Relaxed structures from a DFT study of these cases:
- a Si dangling bond (backed by three Si, a model of the Pb1 centre) with added O near the interface of Si4O5N2 on Si(001)
- a Si dangling bond (backed by three Si, a model of the Pb1 centre) near the interface of Si4O5N2 on Si(001)

They can include metastable forms and reference structures, such as a clean host or a free molecule. Learned potentials proposed many of the starting structures, and made any amorphous part.

A periodic cell (H5N22O55Si154, charge +1), relaxed in HSE06:
236
Lattice="11.5491 0 0 0 11.5491 0 -0.5436 -0.5228 28.8671" pbc="T T T"
O 3.271 11.341 0.292
O 0.403 11.389 0.251
Si 9.34 3.708 0.507
O 4.839 6.067 0.516
Si 4.161 7.546 0.513
Si 10.32 11.444 0.468
Si 2.216 3.52 0.603
Si 4.906 11.265 0.595
Si 5.198 3.323 0.789
Si 1.755 7.517 0.947
Si 1.826 11.356 1.097
Si 8.867 6.895 1.229
O 9.62 8.269 1.451
Si 9.584 1.752 1.805
O 4.989 8.072 1.831
Si 5.336 5.332 1.936
Si 1.76 5.467 2.044
Si 5.466 1.489 2.099
Si 9.567 9.797 2.068
Si 1.841 1.828 2.214
Si 5.354 9.636 2.241
Si 1.714 9.419 2.344
Si 9.428 5.123 2.382
Si 7.561 1.751 3.223
Si 7.298 5.671 3.329
Si 7.49 9.698 3.317
Si 11.364 1.923 3.409
Si 3.613 5.612 3.518
Si 11.436 5.582 3.506
Si 3.69 1.759 3.616
Si 11.328 9.61 3.608
Si 3.578 9.606 3.741
Si 7.448 3.688 4.687
Si 7.477 7.665 4.662
Si 7.504 -0.035 4.786
Si 11.315 7.581 4.812
Si 11.348 0.021 4.855
Si 3.666 3.719 4.903
Si 11.361 3.728 4.91
Si 3.646 7.561 4.877
Si 3.575 -0.053 5.046
Si 9.361 3.74 6.148
Si 9.368 7.571 6.125
Si 5.6 -0.087 6.207
Si 9.408 -0.068 6.174
Si 5.611 3.713 6.2
Si 1.694 7.574 6.195
Si 5.61 7.593 6.155
Si 1.644 -0.041 6.303
Si 1.736 3.712 6.261
Si 5.624 5.668 7.534
Si 9.383 5.666 7.529
Si 1.68 9.518 7.539
Si 5.594 9.515 7.534
Si 9.41 9.519 7.497
Si 5.591 1.803 7.581
Si 9.39 1.828 7.558
Si 1.715 5.667 7.583
Si 1.707 1.835 7.659
Si 3.666 1.796 8.94
Si 7.493 1.793 8.943
Si 3.677 5.673 8.907
Si 7.503 5.667 8.94
Si 11.32 5.663 8.92
Si 3.628 9.528 8.861
Si 7.51 9.525 8.899
Si 11.324 9.521 8.896
Si 11.314 1.819 8.951
Si 3.642 7.632 10.246
Si 3.645 -0.139 10.281
Si 7.499 -0.129 10.315
Si 11.344 -0.126 10.304
Si 3.669 3.723 10.264
Si 7.494 3.719 10.269
Si 11.34 3.73 10.292
Si 7.509 7.618 10.27
Si 11.349 7.62 10.262
Si 1.748 3.69 11.627
Si 5.58 3.721 11.63
Si 9.408 3.677 11.616
Si 1.726 7.59 11.641
Si 9.44 7.638 11.62
Si 5.564 7.694 11.6
Si 1.742 -0.141 11.676
Si 5.547 -0.135 11.662
Si 9.431 -0.126 11.678
Si 9.461 5.648 12.837
Si 5.523 5.73 12.838
Si 5.55 1.788 13.009
Si 9.425 1.79 13.05
Si 1.739 5.619 12.953
Si 1.734 1.784 13.051
Si 1.787 9.488 13.069
Si 5.602 9.548 13.108
Si 9.431 9.52 13.069
Si 7.497 5.807 14.036
Si -0.229 5.469 14.239
Si 3.684 5.697 14.296
Si -0.197 1.734 14.43
Si 7.465 1.748 14.376
Si 3.666 1.831 14.43
Si -0.167 9.441 14.39
Si 3.699 9.475 14.518
Si 7.542 9.645 14.512
Si 7.319 3.887 15.274
Si -0.136 7.387 15.528
Si 7.517 7.568 15.591
Si 3.61 3.831 15.729
Si -0.191 -0.215 15.796
Si 3.732 -0.087 15.809
Si -0.273 3.643 15.818
Si 3.736 7.486 15.863
Si 7.611 0.004 16.048
Si 9.059 3.883 16.736
Si 5.62 4.463 16.795
Si 9.472 7.096 16.773
Si 1.688 6.892 16.911
Si 1.744 0.207 17.006
H 1.723 1.706 16.993
Si 1.701 4.389 17.041
Si 5.78 6.813 16.963
Si 5.574 -0.038 17.315
N 9.274 5.445 17.415
Si 9.672 -0.027 17.462
O 8.294 2.767 17.745
O 1.406 7.846 18.223
O 5.372 10.127 18.233
O 6.039 3.953 18.332
N 5.645 1.356 18.41
N 9.743 7.651 18.409
O 9.443 10.249 18.443
O 10.246 1.129 18.507
O 1.982 3.721 18.52
O 6.288 6.985 18.521
Si 6.902 2.6 18.585
Si 9.689 6.027 18.948
Si 1.857 -0.037 19.341
O 11.126 5.469 19.446
Si 9.374 8.958 19.416
N 3.568 -0.092 19.614
O 3.432 8.682 19.59
Si 4.444 9.954 19.581
Si 1.825 8.386 19.679
Si 4.545 1.335 19.774
N 1.054 1.505 19.924
Si 7.141 7.075 19.901
Si 10.877 1.339 20.005
Si 1.933 3.054 20
N 7.802 8.674 20.044
N 1.196 10.004 20.022
O 7.422 2.295 20.077
N 8.489 5.939 20.144
N 3.492 2.542 20.547
O 1.362 7.115 20.671
O 10.382 9.05 20.734
Si 0.454 5.712 20.79
O 5.425 9.713 20.848
O 7.566 -0.31 20.871
O 10.613 0.01 20.872
O 10.151 2.51 20.871
O 1.343 4.318 20.935
H 6.162 6.84 20.966
Si 7.029 9.736 21.123
Si -0.092 10.216 21.141
Si 7.054 1.191 21.227
N 5.374 1.18 21.319
Si 9.042 5.652 21.737
Si 3.891 1.636 22.049
N 10.774 5.868 22.02
H 2.897 0.562 22.072
Si 9.273 2.671 22.244
O 8.677 4.168 22.26
O 7.992 1.689 22.443
O 8.175 6.684 22.634
O 0.558 10.42 22.624
O 7.366 9.249 22.653
O 5.722 7.425 23.409
Si 7.309 7.804 23.388
O 10.2 2.4 23.531
O 4.001 2.046 23.626
H 1.647 5.393 23.584
Si 11.002 6.234 23.685
O 10.744 7.84 23.877
Si 1.046 10.899 24.113
O 2.545 -0.053 24.327
N 0.936 5.594 24.273
O 3.269 7.99 24.352
H 7.397 4.321 24.467
O 0.075 0.524 24.645
O 9.796 5.613 24.596
Si 4.766 7.462 24.704
Si 3.622 1.036 24.878
Si 10.486 1.628 24.91
N 7.885 7.724 25.03
N 0.916 9.449 25.018
Si 10.912 8.785 25.183
N 7.305 4.918 25.277
O 4.717 5.944 25.31
O 4.944 0.253 25.407
O 9.807 9.934 25.39
O 9.183 0.898 25.548
Si 8.53 6.113 25.466
Si 2.215 8.475 25.513
Si 1.425 5.558 25.923
N 5.394 8.559 25.875
O 10.945 2.737 25.979
O 3.071 1.943 26.098
Si 5.83 5.077 26.124
Si 7.066 8.788 26.133
N 7.279 10.501 26.074
Si 8.906 11.004 26.216
O 2.559 4.478 26.325
O 1.889 7.079 26.308
O 10.916 7.875 26.498
O 2.961 9.45 26.551
Si 5.933 -0.111 26.652
N 5.156 3.628 26.754
N 0.062 5.203 26.904
Si 3.446 3.278 26.96
Si 4.408 9.114 27.148
N 9.027 6.225 27.159
O 6.495 1.252 27.324
Si -0.374 3.597 27.305
O 6.323 5.98 27.393
Si 10.718 6.574 27.419
O 7.432 8.329 27.674
O 9.239 11.023 27.809
Si 6.103 2.719 27.907
N 5.077 10.526 27.873
Si 7.607 6.737 27.974
O 0.744 2.813 28.154
O 4.205 7.922 28.198
O 7.481 3.387 28.439
O 9.958 3.64 28.36
N 3.206 2.976 28.674
O -0.157 7.007 28.848

A periodic cell (H5N22O55Si154, net moment 1 μB), relaxed in HSE06:
236
Lattice="11.5491 0 0 0 11.5491 0 -0.5436 -0.5228 28.8671" pbc="T T T"
O 0.429 11.499 0.238
O 3.287 11.351 0.307
Si 10.346 0.06 0.476
Si 9.321 3.892 0.536
O 4.899 6.061 0.534
Si 4.189 7.524 0.507
Si 2.206 3.548 0.627
Si 4.922 11.262 0.614
Si 5.186 3.328 0.809
Si 1.799 7.509 0.942
O 9.802 8.501 1.071
Si 1.837 11.389 1.103
Si 8.601 7.411 1.38
Si 9.574 1.893 1.811
O 4.944 8.064 1.852
Si 5.362 5.322 1.973
Si 9.675 9.863 1.986
Si 5.473 1.484 2.11
Si 1.749 5.479 2.076
Si 1.849 1.846 2.239
Si 5.385 9.61 2.244
Si 9.35 5.462 2.26
Si 1.737 9.425 2.327
Si 7.57 1.699 3.237
Si 7.562 9.523 3.227
Si 11.356 1.92 3.416
Si 7.317 5.551 3.4
Si 3.614 5.599 3.526
Si 11.363 5.59 3.462
Si 3.7 1.751 3.632
Si 11.352 9.574 3.598
Si 3.597 9.6 3.735
Si 7.42 3.606 4.73
Si 7.459 7.568 4.684
Si 7.529 11.392 4.721
Si 11.347 -0.005 4.839
Si 11.315 7.553 4.814
Si 3.663 3.709 4.917
Si 11.327 3.739 4.888
Si 3.647 7.551 4.881
Si 3.584 -0.071 5.051
Si 9.362 7.537 6.129
Si 9.403 -0.11 6.155
Si 1.71 3.709 6.243
Si 5.595 3.663 6.23
Si 9.347 3.701 6.157
Si 1.692 7.559 6.196
Si 5.603 7.559 6.175
Si 5.628 11.412 6.18
Si 1.641 -0.06 6.294
Si 5.614 5.63 7.546
Si 9.381 5.633 7.532
Si 1.676 9.502 7.538
Si 5.589 9.486 7.538
Si 9.409 9.488 7.495
Si 5.586 1.745 7.581
Si 1.694 1.823 7.642
Si 9.388 1.786 7.551
Si 1.712 5.65 7.583
Si 3.655 1.76 8.93
Si 7.491 1.762 8.94
Si 11.309 1.786 8.947
Si 3.669 5.643 8.914
Si 7.5 5.642 8.943
Si 11.317 5.637 8.921
Si 3.623 9.507 8.863
Si 7.508 9.501 8.899
Si 11.32 9.497 8.896
Si 3.636 7.608 10.246
Si 3.632 -0.164 10.285
Si 7.495 -0.155 10.317
Si 11.342 -0.152 10.306
Si 3.665 3.688 10.26
Si 7.491 3.69 10.266
Si 11.336 3.7 10.288
Si 7.506 7.595 10.271
Si 11.346 7.596 10.262
Si 1.743 3.661 11.625
Si 5.576 3.695 11.626
Si 9.405 3.654 11.614
Si 1.722 7.567 11.643
Si 9.437 7.617 11.621
Si 5.56 7.672 11.6
Si 1.734 -0.167 11.682
Si 5.541 -0.155 11.661
Si 9.428 -0.148 11.68
Si 9.458 5.625 12.835
Si 5.52 5.706 12.835
Si 5.546 1.766 13.01
Si 1.735 5.593 12.95
Si 1.728 1.76 13.055
Si 9.421 1.769 13.051
Si 1.782 9.464 13.073
Si 5.597 9.528 13.107
Si 9.428 9.5 13.071
Si 7.493 5.787 14.034
Si -0.232 5.449 14.239
Si 3.681 5.676 14.294
Si -0.202 1.716 14.433
Si 7.461 1.731 14.378
Si 3.662 1.812 14.431
Si -0.171 9.421 14.394
Si 3.696 9.457 14.52
Si 7.537 9.628 14.512
Si 7.317 3.87 15.276
Si -0.138 7.367 15.53
Si 7.515 7.549 15.589
Si 3.606 3.813 15.731
Si -0.193 -0.232 15.8
Si 3.728 -0.104 15.811
Si -0.277 3.625 15.821
Si 3.733 7.467 15.862
Si 7.607 -0.012 16.05
Si 9.056 3.869 16.739
Si 5.616 4.448 16.794
Si 9.47 7.08 16.775
Si 1.686 6.875 16.913
Si 1.742 0.193 17.009
H 1.72 1.693 16.994
Si 1.698 4.373 17.043
Si 5.779 6.798 16.962
Si 5.57 -0.049 17.317
N 9.272 5.431 17.422
Si 9.671 -0.04 17.464
O 8.29 2.754 17.749
O 1.406 7.83 18.226
O 5.365 10.116 18.234
O 6.034 3.941 18.334
N 5.641 1.345 18.415
N 9.742 7.639 18.411
O 9.444 10.237 18.446
O 10.243 1.117 18.511
O 1.979 3.709 18.525
O 6.287 6.975 18.52
Si 6.897 2.589 18.588
Si 9.684 6.016 18.954
Si 1.853 -0.046 19.344
Si 9.373 8.947 19.419
O 11.119 5.46 19.458
N 3.564 -0.101 19.62
O 3.428 8.672 19.594
Si 4.44 9.945 19.584
Si 1.821 8.374 19.682
Si 4.542 1.327 19.782
N 1.05 1.494 19.927
Si 7.137 7.069 19.903
Si 10.874 1.328 20.011
Si 1.927 3.046 20.007
N 7.799 8.669 20.041
N 1.192 9.993 20.021
O 7.416 2.292 20.081
N 8.483 5.933 20.147
N 3.488 2.535 20.551
O 1.359 7.106 20.677
O 10.382 9.042 20.737
Si 0.443 5.706 20.805
O 5.423 9.708 20.848
O 7.561 -0.312 20.864
O 10.613 0 20.879
O 10.147 2.502 20.869
O 1.334 4.309 20.939
H 6.151 6.838 20.962
Si 7.027 9.732 21.123
Si -0.09 10.206 21.149
Si 7.053 1.188 21.232
N 5.373 1.176 21.325
Si 9.036 5.656 21.745
N 10.765 5.881 22.031
H 2.901 0.555 22.079
Si 3.89 1.634 22.059
Si 9.275 2.674 22.247
O 8.672 4.167 22.253
O 7.998 1.684 22.443
O 8.157 6.689 22.621
O 7.365 9.252 22.649
O 0.576 10.412 22.622
O 5.713 7.437 23.408
Si 7.302 7.807 23.393
O 10.209 2.42 23.528
O 3.995 2.055 23.629
H 1.674 5.557 23.602
Si 10.986 6.263 23.703
O 10.729 7.873 23.878
Si 1.052 10.9 24.118
O 2.546 -0.04 24.337
N 0.928 5.633 24.28
O 3.262 8.004 24.359
H 7.392 4.348 24.492
O 0.071 0.528 24.617
O 9.779 5.641 24.606
Si 4.764 7.483 24.713
Si 3.619 1.055 24.894
Si 10.499 1.644 24.907
N 7.885 7.748 25.02
N 0.917 9.459 25.03
Si 10.906 8.802 25.201
N 7.3 4.946 25.301
O 4.716 5.971 25.327
O 4.94 0.276 25.419
O 9.813 9.96 25.42
O 9.189 0.925 25.532
Si 8.523 6.141 25.507
Si 2.216 8.486 25.533
Si 1.41 5.576 25.936
N 5.394 8.596 25.86
O 10.991 2.735 25.973
O 3.069 1.97 26.105
Si 7.07 8.827 26.113
N 7.281 10.544 26.061
Si 5.832 5.115 26.159
Si 8.906 11.043 26.229
O 2.546 4.495 26.337
O 1.898 7.088 26.322
O 10.921 7.878 26.5
O 2.967 9.454 26.572
Si 5.935 -0.082 26.666
N 5.147 3.664 26.777
N 0.038 5.214 26.888
Si 3.441 3.304 26.98
N 9.016 6.262 27.188
Si 4.423 9.125 27.159
O 6.487 1.286 27.331
Si -0.38 3.61 27.303
O 6.335 6.037 27.4
Si 10.707 6.587 27.441
O 7.441 8.389 27.634
O 9.242 -0.445 27.817
Si 6.095 2.752 27.931
N 5.086 10.541 27.881
Si 7.606 6.805 28.032
O 0.725 2.841 28.183
O 4.237 7.925 28.205
O 9.924 3.649 28.309
O 7.454 3.445 28.455
N 3.194 2.992 28.69
O -0.075 6.992 28.822

A periodic cell (H5N22O55Si154, charge -1), relaxed in HSE06:
236
Lattice="11.5491 0 0 0 11.5491 0 -0.5436 -0.5228 28.8671" pbc="T T T"
O 0.37 11.339 0.337
O 3.278 11.3 0.333
O 10.879 7.23 0.381
Si 10.28 11.406 0.496
Si 2.186 3.556 0.631
Si 9.309 3.839 0.587
O 5.11 6.026 0.6
Si 4.477 7.519 0.633
Si 4.918 11.235 0.614
Si 5.175 3.292 0.826
Si 2.132 7.545 0.906
Si 9.408 7.43 1.08
Si 1.825 11.316 1.137
Si 9.551 1.779 1.821
O 5.375 8.049 1.893
Si 5.429 5.246 2.041
Si 1.76 5.512 2.031
Si 9.508 9.58 1.984
Si 5.457 1.451 2.125
Si 1.827 1.814 2.213
Si 9.325 5.487 2.275
Si 5.464 9.645 2.292
Si 1.771 9.365 2.358
Si 7.557 1.706 3.258
Si 11.345 1.848 3.41
Si 11.372 5.541 3.437
Si 7.338 5.576 3.445
Si 7.561 9.636 3.384
Si 3.611 5.565 3.508
Si 11.306 9.456 3.519
Si 3.673 1.721 3.625
Si 3.627 9.564 3.741
Si 7.454 3.622 4.747
Si 7.465 7.597 4.708
Si 7.537 -0.081 4.813
Si 11.326 7.491 4.808
Si 11.338 11.443 4.786
Si 3.669 3.684 4.911
Si 11.349 3.689 4.865
Si 3.668 7.513 4.878
Si 3.597 11.448 5.05
Si 9.38 7.523 6.133
Si 1.719 3.675 6.237
Si 5.606 3.656 6.225
Si 9.382 3.685 6.163
Si 1.704 7.529 6.186
Si 5.61 7.549 6.188
Si 5.618 11.418 6.218
Si 9.442 11.434 6.182
Si 1.633 -0.114 6.262
Si 9.394 5.619 7.535
Si 1.685 9.47 7.535
Si 9.42 9.472 7.503
Si 1.697 1.778 7.619
Si 5.591 1.753 7.599
Si 9.423 1.78 7.569
Si 1.72 5.623 7.575
Si 5.623 5.618 7.551
Si 5.591 9.476 7.551
Si 3.651 1.746 8.928
Si 7.509 1.751 8.943
Si 3.674 5.628 8.913
Si 7.511 5.624 8.945
Si 11.33 5.626 8.921
Si 3.625 9.493 8.87
Si 7.516 9.487 8.905
Si 11.333 9.482 8.9
Si 11.335 1.774 8.958
Si 3.641 7.593 10.249
Si -0.194 -0.166 10.31
Si 3.639 -0.174 10.287
Si 7.506 -0.166 10.319
Si 3.665 3.675 10.259
Si 7.503 3.677 10.271
Si 11.354 3.693 10.292
Si -0.193 7.583 10.266
Si 7.514 7.579 10.274
Si 9.419 3.644 11.615
Si 1.753 3.658 11.633
Si 5.582 3.683 11.623
Si 1.73 7.559 11.649
Si 9.446 7.606 11.623
Si 5.566 7.66 11.601
Si 1.745 -0.174 11.688
Si 5.549 -0.164 11.662
Si 9.439 -0.157 11.681
Si 9.469 5.615 12.836
Si 5.526 5.695 12.835
Si 5.553 1.758 13.012
Si 1.744 5.589 12.958
Si 1.735 1.755 13.057
Si 9.432 1.761 13.052
Si 1.791 9.458 13.078
Si 5.604 9.519 13.108
Si 9.436 9.492 13.072
Si 7.502 5.779 14.03
Si -0.223 5.444 14.244
Si 3.689 5.673 14.299
Si -0.194 1.712 14.437
Si 7.471 1.727 14.378
Si 3.667 1.81 14.432
Si -0.163 9.419 14.396
Si 3.704 9.453 14.524
Si 7.545 9.624 14.513
Si 7.327 3.867 15.277
Si -0.129 7.364 15.529
Si 7.526 7.543 15.583
Si 3.611 3.81 15.735
Si -0.188 -0.235 15.803
Si 3.73 -0.104 15.811
Si -0.269 3.621 15.825
Si 3.741 7.464 15.866
Si 7.613 -0.013 16.051
Si 9.065 3.871 16.742
Si 5.622 4.447 16.791
Si 9.482 7.081 16.776
Si 1.691 6.878 16.919
Si 1.744 0.188 17.015
H 1.724 1.687 16.997
Si 5.79 6.796 16.957
Si 1.703 4.373 17.051
Si 5.572 -0.042 17.312
N 9.295 5.432 17.418
Si 9.678 -0.037 17.471
O 8.293 2.757 17.748
O 1.403 7.844 18.221
O 5.364 10.118 18.216
O 6.038 3.944 18.331
N 5.642 1.348 18.413
N 9.759 7.644 18.406
O 9.458 10.238 18.448
O 10.247 1.123 18.514
O 1.985 3.706 18.529
O 6.306 6.975 18.507
Si 6.9 2.592 18.588
Si 9.706 6.019 18.953
Si 1.853 -0.047 19.353
Si 9.383 8.946 19.421
O 11.143 5.471 19.457
N 3.566 -0.098 19.609
O 3.428 8.676 19.57
Si 4.439 9.948 19.567
Si 1.822 8.377 19.682
Si 4.543 1.328 19.784
N 1.051 1.493 19.932
Si 7.151 7.064 19.898
Si 10.874 1.329 20.019
Si 1.929 3.045 20.014
N 7.803 8.671 20.027
N 1.196 9.995 20.033
O 7.42 2.295 20.078
N 8.499 5.932 20.13
N 3.49 2.532 20.553
O 1.372 7.109 20.669
O 10.388 9.04 20.742
O 7.561 -0.308 20.835
Si 0.455 5.713 20.821
O 5.422 9.712 20.824
O 10.609 -0.007 20.871
O 10.155 2.497 20.886
O 1.329 4.299 20.945
H 6.147 6.83 20.937
Si 7.025 9.736 21.105
Si 7.057 1.186 21.227
Si -0.088 10.208 21.165
N 5.377 1.177 21.322
Si 9.039 5.666 21.744
N 10.767 5.887 22.027
H 2.914 0.547 22.078
Si 3.896 1.632 22.066
O 8.646 4.168 22.206
Si 9.263 2.685 22.256
O 7.999 1.676 22.44
O 8.137 6.732 22.544
O 7.339 9.269 22.63
O 0.562 10.429 22.638
O 5.71 7.416 23.392
Si 7.29 7.817 23.371
O 3.996 2.06 23.631
O 10.182 2.453 23.55
Si 10.989 6.152 23.732
H 1.006 4.463 23.786
O 10.887 7.731 24.106
Si 1.026 10.931 24.143
O 2.529 -0.01 24.341
N 0.86 5.349 24.251
O 3.317 8.119 24.298
O 9.658 5.552 24.44
H 7.25 4.412 24.452
O 0.07 0.59 24.612
Si 4.771 7.513 24.705
Si 3.62 1.06 24.905
Si 10.486 1.684 24.941
N 7.898 7.766 24.967
N 0.919 9.518 25.072
N 7.239 4.98 25.285
O 4.933 0.26 25.407
O 4.697 6.04 25.408
Si 10.94 8.792 25.351
O 9.826 9.973 25.371
Si 8.528 6.123 25.46
Si 2.223 8.499 25.462
O 9.204 0.936 25.582
N 5.419 8.621 25.846
Si 1.348 5.5 25.905
O 10.978 2.792 25.985
O 1.765 7.05 25.968
N 7.289 10.56 26.041
O 3.097 1.977 26.124
Si 7.099 8.834 26.076
Si 5.833 5.176 26.223
Si 8.921 11.025 26.225
O 2.533 4.486 26.351
O 2.968 9.312 26.631
Si 5.931 -0.092 26.658
N 5.143 3.707 26.824
O 10.85 8.07 26.757
Si 3.443 3.321 27.004
N 0.028 5.244 26.969
N 9.085 6.262 27.046
Si 4.459 9.079 27.174
O 6.457 1.29 27.318
Si -0.411 3.653 27.344
O 6.404 6.051 27.472
O 7.489 8.411 27.593
Si 10.867 6.699 27.681
O 9.25 11.027 27.82
Si 6.082 2.75 27.945
N 5.076 10.533 27.878
Si 7.761 6.823 27.954
O 0.712 2.843 28.186
O 4.384 7.893 28.25
O 9.904 3.588 28.358
O 0.891 7.191 28.351
O 7.44 3.402 28.512
N 3.186 3.002 28.715
